Relaxed structures from a DFT study of these cases:
- Sn on In's site with added H near the interface of amorphous Al2O3 on bixbyite In2O3(001)
- Sn on In's site near the interface of amorphous Al2O3 on bixbyite In2O3(001)

They can include metastable forms and reference structures, such as a clean host or a free molecule. Learned potentials proposed many of the starting structures, and made any amorphous part.

A periodic cell (Al44In47O138Sn, net moment 1 μB), relaxed in r2SCAN:
230
Lattice="10.1571 0 0 0 10.1571 0 0 0 26.5713" pbc="T T T"
O 6.5 4.044 0.11
O 1.968 4.525 0.259
O 3.889 9.482 0.336
In 2.685 7.779 0.944
In 7.883 2.704 1.111
In 0.093 4.969 1.078
In 7.611 7.763 1.135
In 0.22 9.841 1.058
In 5.298 0.582 1.242
In 2.715 2.798 1.229
In 5.358 5.443 1.255
O 9.322 1.251 2.085
O 1.206 6.448 2.133
O 6.318 9.106 2.125
O 4.21 4.042 2.224
O 4.015 6.802 2.324
O 1.728 9.178 2.4
O 3.67 1.348 2.537
O 8.747 4.143 2.476
O 6.804 6.348 2.518
O 9.082 8.666 2.459
O 6.513 1.753 2.616
O 1.378 3.645 2.672
In 7.834 0.13 3.317
In 2.665 5.256 3.31
In 0.486 7.77 3.645
In 9.985 2.683 3.676
In 5.526 7.769 3.663
In 4.925 2.686 3.759
In 2.669 0.165 3.982
In 7.8 5.233 4.057
O 4.01 8.736 4.748
O 1.355 1.715 4.83
O 6.449 3.688 4.827
O 9.115 6.817 4.809
O 6.8 9.2 4.85
O 8.75 1.276 4.867
O 3.662 4.149 4.907
O 1.736 6.36 4.88
O 6.328 6.447 5.234
O 1.255 9.118 5.2
O 4.105 1.347 5.274
O 9.218 4.037 5.262
In 0.158 0.501 6.214
In 2.693 2.715 6.221
In 7.78 2.697 6.222
In 5.225 4.91 6.235
In 0.167 5.591 6.221
In 2.682 7.789 6.204
In 7.764 7.788 6.205
In 5.236 9.974 6.199
O 6.341 1.365 7.188
O 1.272 4.056 7.237
O 4.109 6.452 7.197
O 9.193 9.13 7.182
O 3.652 9.213 7.539
O 1.72 1.287 7.58
O 6.804 4.126 7.563
O 8.746 6.372 7.581
O 1.35 6.83 7.648
O 6.423 8.753 7.623
O 9.109 1.74 7.658
O 4.019 3.677 7.689
In 7.758 0.161 8.405
In 2.689 5.266 8.429
In 4.88 7.801 8.742
In 0.502 2.696 8.75
In 5.572 2.702 8.767
In 9.967 7.796 8.753
In 2.687 0.17 9.092
In 7.759 5.254 9.084
O 6.438 6.829 9.848
O 4.015 1.744 9.934
O 9.165 3.686 9.935
O 1.332 8.772 9.898
O 8.725 9.185 9.947
O 6.799 1.276 9.954
O 1.661 4.213 10.045
O 3.648 6.385 9.968
O 6.385 4.063 10.313
O 4.099 9.157 10.313
O 1.248 1.384 10.36
O 9.242 6.384 10.384
In 5.193 0.534 11.328
In 2.685 2.673 11.348
In 7.771 2.701 11.285
Sn 0.131 4.867 11.307
In 5.248 5.605 11.278
In 2.693 7.831 11.284
In 7.718 7.802 11.299
In 0.118 10.002 11.311
O 4.122 4.037 12.171
O 1.177 6.376 12.314
O 6.27 9.136 12.254
O 9.171 1.392 12.394
O 8.79 4.195 12.596
O 6.788 6.37 12.618
O 6.416 1.825 12.653
O 1.292 3.673 12.698
O 4.007 6.88 12.689
O 9.089 8.78 12.658
O 1.675 9.154 12.674
O 3.604 1.303 12.853
In 7.661 0.133 13.449
In 2.734 5.28 13.377
In 0.388 7.733 13.812
In 4.908 2.732 13.873
In 9.982 2.716 13.943
In 5.5 7.752 13.944
In 7.853 5.328 14.161
In 2.558 0.05 14.291
O 3.765 4.218 14.808
O 8.902 6.994 14.885
O 6.967 8.966 14.905
O 4.148 9.031 15.021
O 1.064 1.412 15.085
O 6.713 3.575 15.089
O 8.678 1.134 15.214
O 5.793 1.236 15.212
O 2.111 6.295 15.226
O 9.334 4.18 15.317
O 6.071 6.138 15.258
O 1.097 8.906 15.454
Al 7.24 2.001 15.795
Al 7.997 8.088 15.969
Al 4.772 0.13 16.104
Al 10.136 0.176 16.107
O 3.34 1.161 16.274
Al 6.033 4.742 16.275
Al 3.041 4.926 16.282
O 1.581 3.871 16.416
Al 1.916 2.093 16.735
Al 0.04 4.78 16.722
Al 1.67 7.314 16.662
O 9.133 9.072 16.941
O 4.625 4.09 17.112
O 0.11 6.51 17.198
O 7.473 4.873 17.395
O 7.063 7.595 17.365
O 0.629 1.083 17.538
O 7.295 2.061 17.557
O 2.85 6.127 17.622
O 5.579 9.887 17.591
O 1.466 8.507 18.025
O 9.761 3.935 18.315
Al 8.001 3.462 18.423
Al 7.599 6.316 18.411
Al 9.871 8.136 18.374
O 2.451 2.782 18.464
Al 4.173 3.198 18.559
Al 5.856 8.289 18.586
Al 6.513 0.807 18.721
O 4.142 7.99 18.976
Al 0.761 0.707 19.279
O 5.013 1.81 19.374
Al 1.095 3.593 19.352
Al 3.351 6.218 19.39
O 6.213 6.592 19.402
Al 2.603 8.719 19.356
O 8.909 6.951 19.456
O 6.822 9.402 19.606
O 9.747 9.536 19.617
O 6.929 3.912 19.719
O 4.287 4.566 19.651
O 2.463 0.273 19.761
O 7.722 1.448 20.029
O 0.307 2.196 20.169
O 1.88 4.887 20.244
O 2.104 7.326 20.297
Al 5.947 5.318 20.6
Al 8.24 9.835 20.665
Al 3.942 1.016 20.772
Al 6.499 2.569 20.916
O 4.295 6.266 21.212
Al 8.575 6.785 21.262
Al 3.701 4.247 21.419
O 3.111 2.483 21.505
Al 9.278 2.273 21.568
Al 1.667 6.17 21.64
O 5.549 1.225 21.73
O 7.316 5.678 21.734
O 5.456 3.946 21.786
O 7.908 8.373 21.8
O 3.748 9.501 21.766
O 9.178 0.543 22.016
O 10.059 6.117 22.004
O 7.771 2.954 22.099
Al 4 7.724 22.194
O 0.162 3.395 22.503
O 2.505 4.684 22.685
Al 1.842 2.863 22.814
O 1.503 0.979 22.933
O 2.408 7.361 22.858
Al 6.949 4.24 23.085
Al 2.945 0.002 23.197
Al 6.955 8.297 23.346
Al 0.017 0.084 23.398
Al 9.965 4.957 23.407
Al 5.745 1.191 23.477
O 5.231 7.748 23.485
O 0.119 8.578 23.946
O 6.917 10.028 23.976
O 4.121 0.929 24.114
O 6.178 2.738 24.157
O 8.441 4.671 24.169
O 6.133 5.4 24.161
O 7.961 7.374 24.433
Al 1.766 7.715 24.539
O 1.675 3.158 24.593
O 0.866 5.88 24.557
O 2.505 9.362 24.652
O 9.507 1.067 24.775
Al 4.843 6.366 24.887
Al 2.341 4.881 25.147
O 4.122 4.593 25.296
Al 7.496 5.793 25.267
Al 7.941 0.364 25.372
O 3.147 6.818 25.438
Al 9.459 7.776 25.39
Al 0.485 2.263 25.571
Al 5.285 3.281 25.571
Al 3.243 0.485 25.745
O 6.032 6.743 26.282
O 0.891 8.078 26.314
O 8.624 9.156 26.299
O 4.237 2.02 26.425
O 1.61 1.181 26.519
O 6.956 1.187 26.509
O 8.803 6.346 26.54
O 9.604 3.236 26.551

A periodic cell (Al44In47O138Sn, charge +1), relaxed in r2SCAN:
230
Lattice="10.1571 0 0 0 10.1571 0 0 0 26.5713" pbc="T T T"
O 6.487 4.034 0.125
O 1.965 4.535 0.269
O 3.878 9.486 0.345
In 2.679 7.78 0.937
In 7.877 2.703 1.109
In 0.082 4.975 1.067
In 7.597 7.764 1.128
In 0.213 9.84 1.052
In 5.292 0.584 1.24
In 2.705 2.798 1.224
In 5.344 5.441 1.246
O 9.316 1.248 2.094
O 1.194 6.445 2.14
O 6.308 9.107 2.131
O 4.199 4.045 2.232
O 4.003 6.802 2.33
O 1.716 9.178 2.408
O 3.663 1.349 2.544
O 8.742 4.143 2.482
O 6.79 6.347 2.522
O 9.07 8.665 2.465
O 6.506 1.751 2.625
O 1.375 3.637 2.68
In 7.826 0.129 3.311
In 2.653 5.255 3.302
In 0.477 7.771 3.64
In 9.976 2.682 3.67
In 5.517 7.768 3.655
In 4.916 2.687 3.754
In 2.66 0.165 3.978
In 7.792 5.233 4.051
O 1.344 1.715 4.838
O 6.439 3.689 4.831
O 9.109 6.817 4.814
O 4.005 8.736 4.752
O 8.74 1.276 4.871
O 3.652 4.151 4.913
O 1.73 6.359 4.884
O 6.793 9.201 4.853
O 6.321 6.448 5.24
O 1.248 9.118 5.207
O 4.096 1.347 5.28
O 9.208 4.038 5.268
In 0.149 0.502 6.21
In 2.685 2.716 6.217
In 7.772 2.697 6.217
In 5.217 4.909 6.23
In 0.16 5.592 6.215
In 2.675 7.788 6.198
In 7.755 7.789 6.201
In 5.229 9.973 6.192
O 6.335 1.364 7.186
O 1.265 4.057 7.237
O 4.101 6.451 7.196
O 9.184 9.132 7.181
O 3.644 9.212 7.539
O 1.712 1.29 7.584
O 6.798 4.125 7.563
O 8.738 6.374 7.583
O 1.34 6.83 7.647
O 6.414 8.754 7.624
O 9.102 1.74 7.66
O 4.011 3.678 7.691
In 7.749 0.161 8.401
In 2.681 5.267 8.423
In 0.496 2.696 8.748
In 4.872 7.801 8.739
In 9.957 7.797 8.749
In 5.567 2.702 8.763
In 2.681 0.17 9.09
In 7.751 5.256 9.083
O 6.431 6.831 9.844
O 6.792 1.28 9.947
O 4.008 1.744 9.926
O 9.16 3.685 9.93
O 1.324 8.772 9.89
O 8.719 9.182 9.94
O 1.65 4.215 10.036
O 3.639 6.388 9.959
O 6.379 4.066 10.307
O 4.09 9.16 10.308
O 1.242 1.383 10.357
O 9.238 6.378 10.377
In 5.184 0.537 11.328
In 2.679 2.673 11.345
In 7.762 2.703 11.283
Sn 0.123 4.863 11.303
In 5.24 5.607 11.277
In 2.687 7.833 11.282
In 7.713 7.802 11.299
In 0.113 9.999 11.312
O 4.109 4.041 12.157
O 6.268 9.14 12.241
O 1.17 6.372 12.296
O 9.161 1.392 12.379
O 6.403 1.829 12.641
O 8.78 4.199 12.582
O 6.781 6.369 12.607
O 9.088 8.777 12.648
O 1.277 3.671 12.681
O 4 6.878 12.677
O 1.672 9.151 12.663
O 3.595 1.304 12.838
In 7.651 0.134 13.449
In 2.723 5.281 13.373
In 0.387 7.728 13.814
In 4.897 2.726 13.878
In 9.971 2.713 13.942
In 5.493 7.747 13.945
In 7.841 5.325 14.159
In 2.549 0.05 14.291
O 3.745 4.208 14.795
O 8.893 6.992 14.865
O 6.965 8.955 14.893
O 4.144 9.031 15.001
O 1.052 1.411 15.068
O 6.699 3.571 15.079
O 8.667 1.137 15.197
O 5.79 1.225 15.193
O 6.058 6.126 15.242
O 2.096 6.3 15.207
O 9.321 4.179 15.302
O 1.089 8.911 15.44
Al 7.23 1.999 15.79
Al 7.994 8.082 15.964
Al 4.767 0.124 16.095
Al 10.129 0.174 16.102
O 3.331 1.159 16.244
Al 6.029 4.739 16.278
Al 3.03 4.914 16.277
O 1.566 3.866 16.395
Al 1.91 2.093 16.73
Al 0.023 4.771 16.717
Al 1.658 7.299 16.665
O 9.126 9.07 16.931
O 4.613 4.085 17.1
O 0.093 6.503 17.181
O 7.47 4.866 17.388
O 7.056 7.584 17.353
O 0.626 1.08 17.528
O 7.282 2.059 17.548
O 2.834 6.117 17.611
O 5.572 9.884 17.58
O 1.456 8.5 18.016
O 9.753 3.927 18.306
O 2.444 2.787 18.448
Al 7.993 3.452 18.426
Al 7.596 6.311 18.408
Al 9.86 8.141 18.373
Al 4.167 3.2 18.558
Al 5.849 8.283 18.581
Al 6.5 0.805 18.716
O 4.132 7.982 18.96
Al 0.755 0.709 19.275
Al 1.089 3.594 19.349
Al 2.597 8.717 19.347
O 5.001 1.807 19.365
Al 3.338 6.214 19.386
O 6.21 6.592 19.398
O 8.905 6.951 19.45
O 4.28 4.568 19.647
O 6.814 9.401 19.598
O 9.738 9.54 19.609
O 6.921 3.916 19.715
O 2.457 0.271 19.752
O 7.712 1.453 20.017
O 0.302 2.199 20.166
O 1.873 4.891 20.236
O 2.099 7.329 20.293
Al 5.941 5.324 20.601
Al 8.232 9.839 20.66
Al 3.936 1.016 20.77
Al 6.496 2.572 20.915
O 4.29 6.268 21.209
Al 8.571 6.788 21.26
Al 3.699 4.247 21.42
O 3.105 2.484 21.502
Al 9.279 2.277 21.572
Al 1.663 6.173 21.637
O 5.545 1.228 21.725
O 7.31 5.682 21.736
O 5.452 3.949 21.785
O 7.902 8.377 21.797
O 3.743 9.503 21.765
O 9.172 0.545 22.012
O 10.055 6.122 22.004
O 7.769 2.957 22.096
Al 3.996 7.726 22.191
O 0.16 3.397 22.507
O 2.5 4.685 22.684
Al 1.84 2.866 22.817
O 1.497 0.982 22.939
O 2.404 7.361 22.857
Al 6.946 4.242 23.083
Al 2.939 0.004 23.197
Al 6.949 8.3 23.342
Al 0.01 0.086 23.395
Al 9.963 4.962 23.405
Al 5.739 1.194 23.473
O 5.225 7.746 23.487
O 0.116 8.582 23.95
O 6.908 10.029 23.977
O 4.115 0.932 24.116
O 6.175 2.737 24.16
O 8.439 4.674 24.17
O 6.128 5.397 24.169
O 7.956 7.381 24.436
Al 1.762 7.716 24.533
O 1.672 3.162 24.601
O 0.861 5.886 24.563
O 2.502 9.362 24.654
O 9.499 1.067 24.777
Al 4.839 6.373 24.885
Al 2.336 4.884 25.152
O 4.117 4.599 25.311
Al 7.496 5.8 25.259
Al 7.933 0.363 25.37
O 3.142 6.824 25.445
Al 9.456 7.78 25.389
Al 0.477 2.262 25.568
Al 5.279 3.283 25.569
Al 3.237 0.485 25.743
O 6.028 6.747 26.288
O 0.883 8.085 26.325
O 8.617 9.157 26.304
O 4.23 2.02 26.43
O 1.601 1.182 26.526
O 6.953 1.18 26.519
O 8.797 6.347 26.543
O 9.6 3.234 26.559

A periodic cell (Al44In47O138Sn, charge +1), relaxed in HSE06:
230
Lattice="10.1571 0 0 0 10.1571 0 0 0 26.5713" pbc="T T T"
O 9.594 3.233 0.003
O 6.448 3.997 0.181
O 1.956 4.508 0.272
O 3.877 9.5 0.366
In 2.689 7.791 0.95
In 7.877 2.697 1.123
In 0.089 4.964 1.083
In 7.615 7.767 1.145
In 0.219 9.847 1.076
In 5.3 0.585 1.249
In 2.718 2.798 1.243
In 5.361 5.443 1.271
O 9.32 1.248 2.114
O 6.321 9.104 2.139
O 1.197 6.436 2.153
O 4.198 4.057 2.253
O 4.012 6.804 2.335
O 1.719 9.178 2.423
O 8.749 4.139 2.494
O 6.803 6.354 2.535
O 9.079 8.671 2.483
O 3.671 1.353 2.56
O 6.505 1.739 2.64
O 1.384 3.634 2.695
In 7.831 0.132 3.326
In 2.656 5.253 3.314
In 0.486 7.768 3.649
In 9.986 2.682 3.682
In 5.529 7.773 3.664
In 4.921 2.69 3.765
In 2.67 0.166 3.99
In 7.801 5.233 4.063
O 6.447 3.691 4.84
O 9.119 6.813 4.826
O 4.018 8.738 4.761
O 8.752 1.28 4.88
O 1.354 1.711 4.851
O 3.663 4.148 4.928
O 1.737 6.361 4.89
O 6.8 9.199 4.862
O 6.332 6.448 5.246
O 1.261 9.118 5.213
O 4.105 1.347 5.289
O 9.214 4.041 5.276
In 0.159 0.502 6.216
In 2.696 2.715 6.227
In 7.781 2.698 6.224
In 5.226 4.911 6.237
In 0.169 5.592 6.223
In 2.684 7.788 6.203
In 7.764 7.789 6.207
In 5.238 9.975 6.2
O 6.348 1.365 7.191
O 1.277 4.059 7.245
O 4.108 6.45 7.202
O 9.191 9.134 7.183
O 3.655 9.209 7.544
O 1.72 1.292 7.592
O 6.805 4.126 7.569
O 8.748 6.378 7.591
O 1.347 6.828 7.648
O 6.421 8.759 7.627
O 9.114 1.739 7.662
O 4.023 3.682 7.698
In 7.759 0.164 8.402
In 2.689 5.27 8.427
In 4.88 7.802 8.74
In 9.967 7.797 8.749
In 0.503 2.697 8.751
In 5.578 2.705 8.765
In 2.69 0.17 9.092
In 7.76 5.256 9.086
O 6.437 6.828 9.844
O 6.802 1.288 9.943
O 4.018 1.742 9.93
O 9.17 3.685 9.935
O 1.332 8.774 9.891
O 8.729 9.179 9.933
O 1.651 4.219 10.038
O 3.648 6.394 9.959
O 6.389 4.069 10.306
O 4.096 9.162 10.307
O 1.253 1.384 10.356
O 9.248 6.373 10.379
In 5.195 0.539 11.323
In 2.687 2.676 11.345
In 7.767 2.707 11.284
Sn 0.131 4.862 11.305
In 5.246 5.607 11.275
In 2.698 7.836 11.281
In 7.718 7.803 11.294
In 0.12 10.002 11.304
O 4.108 4.048 12.154
O 6.285 9.149 12.229
O 1.175 6.366 12.31
O 9.163 1.393 12.377
O 6.407 1.828 12.635
O 8.79 4.203 12.576
O 6.785 6.372 12.599
O 9.094 8.785 12.63
O 1.28 3.671 12.674
O 4.006 6.877 12.675
O 1.677 9.152 12.655
O 3.602 1.308 12.836
In 7.659 0.134 13.444
In 2.734 5.281 13.378
In 0.382 7.742 13.797
In 4.902 2.717 13.876
In 9.982 2.707 13.934
In 5.505 7.743 13.938
In 7.851 5.323 14.153
In 2.557 0.043 14.286
O 3.759 4.203 14.79
O 8.901 6.989 14.844
O 6.981 8.946 14.875
O 4.166 9.044 14.976
O 1.054 1.4 15.058
O 6.707 3.569 15.078
O 8.67 1.133 15.191
O 5.798 1.232 15.197
O 6.083 6.123 15.234
O 2.125 6.28 15.222
O 9.33 4.168 15.288
O 1.094 8.903 15.42
Al 7.24 1.999 15.792
Al 8.002 8.071 15.953
Al 4.777 0.125 16.088
Al 10.143 0.163 16.092
O 3.332 1.147 16.224
Al 6.035 4.736 16.271
Al 3.036 4.903 16.276
O 1.573 3.85 16.39
Al 1.919 2.081 16.724
Al 0.029 4.753 16.707
Al 1.658 7.264 16.675
O 9.138 9.059 16.916
O 4.62 4.085 17.101
O 0.089 6.483 17.167
O 7.47 4.867 17.391
O 7.066 7.587 17.352
O 0.644 1.063 17.521
O 7.29 2.058 17.552
O 2.832 6.097 17.621
O 5.573 9.887 17.58
O 1.457 8.475 18.016
O 9.756 3.917 18.298
O 2.452 2.779 18.443
Al 7.994 3.456 18.424
Al 7.602 6.314 18.406
Al 9.858 8.147 18.368
Al 4.173 3.202 18.56
Al 5.856 8.284 18.58
Al 6.5 0.809 18.722
O 4.138 7.974 18.951
Al 0.765 0.707 19.271
Al 1.097 3.591 19.34
Al 2.604 8.707 19.341
O 5.003 1.808 19.37
Al 3.339 6.205 19.391
O 6.221 6.594 19.399
O 8.912 6.956 19.446
O 6.821 9.405 19.593
O 9.741 9.545 19.599
O 6.932 3.913 19.721
O 4.29 4.566 19.65
O 2.462 0.259 19.752
O 7.713 1.451 20.03
O 0.306 2.197 20.156
O 1.88 4.894 20.219
O 2.118 7.329 20.303
Al 5.949 5.325 20.602
Al 8.24 9.84 20.657
Al 3.938 1.018 20.778
Al 6.499 2.576 20.923
O 4.294 6.264 21.21
Al 8.578 6.79 21.259
Al 3.706 4.246 21.417
O 3.107 2.485 21.503
Al 9.278 2.274 21.565
Al 1.677 6.169 21.638
O 5.542 1.238 21.735
O 7.319 5.684 21.735
O 5.46 3.954 21.789
O 7.907 8.38 21.796
O 3.748 9.508 21.778
O 9.19 0.543 22.009
O 10.067 6.125 21.999
O 7.771 2.954 22.106
Al 3.999 7.724 22.194
O 0.159 3.398 22.495
O 2.495 4.681 22.665
Al 1.836 2.87 22.811
O 2.416 7.356 22.866
O 1.508 0.987 22.952
Al 6.958 4.249 23.09
Al 2.952 0.01 23.209
Al 6.953 8.315 23.341
Al 0.02 0.095 23.404
Al 9.985 4.965 23.4
Al 5.742 1.207 23.481
O 5.237 7.742 23.484
O 0.135 8.594 23.966
O 6.913 10.041 23.983
O 4.123 0.939 24.13
O 6.178 2.746 24.175
O 8.456 4.702 24.165
O 6.147 5.4 24.184
O 7.968 7.418 24.443
Al 1.779 7.717 24.543
O 1.655 3.175 24.593
O 0.882 5.888 24.562
O 2.52 9.364 24.664
O 9.503 1.072 24.784
Al 4.847 6.365 24.898
Al 2.334 4.88 25.165
Al 7.519 5.843 25.243
O 4.115 4.601 25.294
Al 7.939 0.366 25.379
Al 9.472 7.806 25.405
O 3.155 6.829 25.469
Al 0.479 2.272 25.579
Al 5.274 3.285 25.582
Al 3.24 0.491 25.756
O 6.043 6.732 26.3
O 0.897 8.097 26.341
O 8.632 9.171 26.326
O 4.226 2.022 26.443
O 1.6 1.191 26.537
O 6.962 1.172 26.536
O 8.808 6.365 26.545

A periodic cell (Al44In47O138Sn, net moment 1 μB), relaxed in HSE06:
230
Lattice="10.1571 0 0 0 10.1571 0 0 0 26.5713" pbc="T T T"
O 6.454 4.004 0.163
O 1.953 4.497 0.257
O 3.879 9.494 0.353
In 2.685 7.787 0.954
In 7.876 2.696 1.121
In 0.094 4.955 1.091
In 7.622 7.765 1.149
In 0.218 9.846 1.077
In 5.298 0.579 1.248
In 2.72 2.797 1.244
In 5.367 5.443 1.274
O 9.319 1.249 2.1
O 1.202 6.438 2.141
O 6.323 9.101 2.129
O 4.201 4.052 2.241
O 4.015 6.801 2.325
O 1.722 9.177 2.409
O 3.672 1.35 2.549
O 8.747 4.139 2.483
O 6.808 6.352 2.527
O 9.084 8.671 2.473
O 6.506 1.739 2.626
O 1.378 3.641 2.681
In 7.832 0.132 3.328
In 2.661 5.253 3.319
In 9.987 2.681 3.685
In 0.488 7.765 3.651
In 5.53 7.773 3.668
In 4.924 2.688 3.766
In 2.672 0.164 3.99
In 7.803 5.231 4.065
O 1.358 1.711 4.839
O 6.45 3.689 4.832
O 9.118 6.812 4.816
O 4.015 8.737 4.752
O 8.755 1.279 4.872
O 3.665 4.146 4.917
O 1.737 6.361 4.883
O 6.8 9.198 4.854
O 6.332 6.446 5.236
O 1.261 9.117 5.202
O 4.108 1.346 5.279
O 9.218 4.039 5.266
In 0.162 0.5 6.217
In 2.697 2.713 6.228
In 7.782 2.698 6.226
In 5.227 4.912 6.239
In 0.17 5.59 6.226
In 2.686 7.788 6.206
In 7.766 7.788 6.209
In 5.239 9.976 6.203
O 6.348 1.365 7.191
O 1.278 4.056 7.242
O 4.11 6.451 7.2
O 9.194 9.131 7.182
O 3.657 9.211 7.541
O 1.721 1.289 7.585
O 6.806 4.127 7.565
O 8.751 6.375 7.586
O 1.351 6.828 7.646
O 6.424 8.757 7.622
O 9.115 1.739 7.656
O 4.024 3.681 7.692
In 7.762 0.164 8.404
In 2.692 5.268 8.431
In 4.884 7.801 8.741
In 0.502 2.697 8.751
In 5.577 2.705 8.767
In 9.971 7.797 8.751
In 2.691 0.171 9.093
In 7.763 5.255 9.085
O 6.44 6.827 9.846
O 6.803 1.285 9.949
O 4.02 1.743 9.937
O 9.17 3.687 9.939
O 1.335 8.774 9.897
O 8.731 9.183 9.939
O 1.657 4.218 10.046
O 3.652 6.391 9.965
O 6.39 4.066 10.31
O 4.1 9.161 10.309
O 1.254 1.386 10.357
O 9.248 6.38 10.383
In 5.199 0.536 11.321
In 2.689 2.677 11.346
In 7.771 2.705 11.284
Sn 0.135 4.868 11.307
In 5.249 5.606 11.274
In 2.7 7.835 11.282
In 7.72 7.803 11.291
In 0.121 10.006 11.302
O 4.118 4.045 12.169
O 6.282 9.145 12.242
O 1.177 6.371 12.325
O 9.169 1.395 12.391
O 6.415 1.824 12.647
O 8.795 4.2 12.589
O 6.787 6.374 12.609
O 9.091 8.788 12.64
O 1.291 3.674 12.69
O 4.008 6.88 12.686
O 1.675 9.155 12.666
O 3.604 1.309 12.851
In 7.664 0.134 13.442
In 2.74 5.282 13.38
In 0.378 7.746 13.795
In 4.906 2.725 13.869
In 9.987 2.713 13.934
In 5.508 7.75 13.935
In 7.857 5.327 14.153
In 2.56 0.045 14.284
O 3.773 4.216 14.804
O 8.904 6.992 14.862
O 6.977 8.958 14.887
O 4.163 9.044 14.994
O 1.058 1.401 15.073
O 6.714 3.574 15.086
O 8.673 1.13 15.208
O 5.792 1.244 15.215
O 6.089 6.136 15.247
O 2.124 6.276 15.235
O 9.335 4.17 15.303
O 1.097 8.895 15.437
Al 7.242 2.001 15.795
Al 7.997 8.076 15.956
Al 4.774 0.13 16.096
Al 10.14 0.166 16.097
O 3.333 1.149 16.253
Al 6.029 4.74 16.265
Al 3.037 4.915 16.28
O 1.579 3.856 16.41
Al 1.916 2.08 16.726
Al 0.036 4.764 16.711
Al 1.658 7.285 16.666
O 9.137 9.06 16.925
O 4.622 4.091 17.111
O 0.096 6.493 17.183
O 7.463 4.874 17.395
O 7.064 7.598 17.361
O 0.638 1.067 17.529
O 7.293 2.06 17.559
O 2.837 6.11 17.627
O 5.572 9.891 17.589
O 1.459 8.484 18.023
O 9.754 3.926 18.304
Al 7.992 3.466 18.418
Al 7.597 6.319 18.407
Al 9.862 8.139 18.365
O 2.451 2.775 18.456
Al 4.17 3.2 18.559
Al 5.854 8.29 18.583
Al 6.504 0.811 18.723
O 4.139 7.981 18.966
Al 0.763 0.704 19.271
Al 1.094 3.59 19.339
Al 2.603 8.709 19.347
O 5.006 1.811 19.376
Al 3.337 6.207 19.392
O 6.217 6.595 19.403
O 8.907 6.954 19.449
O 6.82 9.406 19.599
O 9.742 9.539 19.604
O 6.93 3.909 19.721
O 4.287 4.565 19.652
O 2.461 0.26 19.758
O 7.715 1.447 20.038
O 0.302 2.195 20.156
O 1.877 4.892 20.221
O 2.114 7.328 20.305
Al 5.946 5.32 20.599
Al 8.241 9.836 20.658
Al 3.935 1.018 20.776
Al 6.493 2.573 20.92
O 4.29 6.261 21.211
Al 8.574 6.786 21.257
Al 3.701 4.246 21.414
O 3.105 2.484 21.502
Al 9.268 2.269 21.557
Al 1.673 6.166 21.639
O 5.538 1.234 21.735
O 7.317 5.679 21.73
O 5.455 3.951 21.786
O 7.905 8.376 21.795
O 3.744 9.505 21.774
O 9.186 0.54 22.01
O 10.062 6.12 21.996
O 7.765 2.951 22.105
Al 3.994 7.722 22.192
O 0.152 3.395 22.486
O 2.49 4.68 22.661
Al 1.83 2.867 22.804
O 1.506 0.983 22.942
O 2.41 7.356 22.864
Al 6.953 4.245 23.088
Al 2.948 0.007 23.205
Al 6.95 8.312 23.34
Al 0.018 0.093 23.403
Al 9.978 4.96 23.398
Al 5.74 1.204 23.48
O 5.234 7.744 23.477
O 0.128 8.59 23.957
O 6.913 10.039 23.978
O 4.121 0.933 24.124
O 6.172 2.745 24.168
O 8.448 4.698 24.161
O 6.143 5.403 24.172
O 7.964 7.411 24.436
Al 1.773 7.715 24.545
O 1.65 3.17 24.582
O 0.878 5.882 24.552
O 2.514 9.363 24.658
O 9.503 1.073 24.777
Al 4.842 6.356 24.896
Al 2.332 4.877 25.155
Al 7.51 5.837 25.246
O 4.112 4.593 25.277
Al 7.94 0.366 25.376
Al 9.467 7.801 25.4
O 3.151 6.82 25.457
Al 0.479 2.271 25.577
Al 5.272 3.281 25.58
Al 3.237 0.489 25.754
O 6.038 6.726 26.29
O 0.897 8.088 26.325
O 8.631 9.169 26.316
O 4.225 2.019 26.434
O 1.601 1.188 26.526
O 6.956 1.177 26.522
O 8.805 6.364 26.537
O 9.59 3.233 26.563
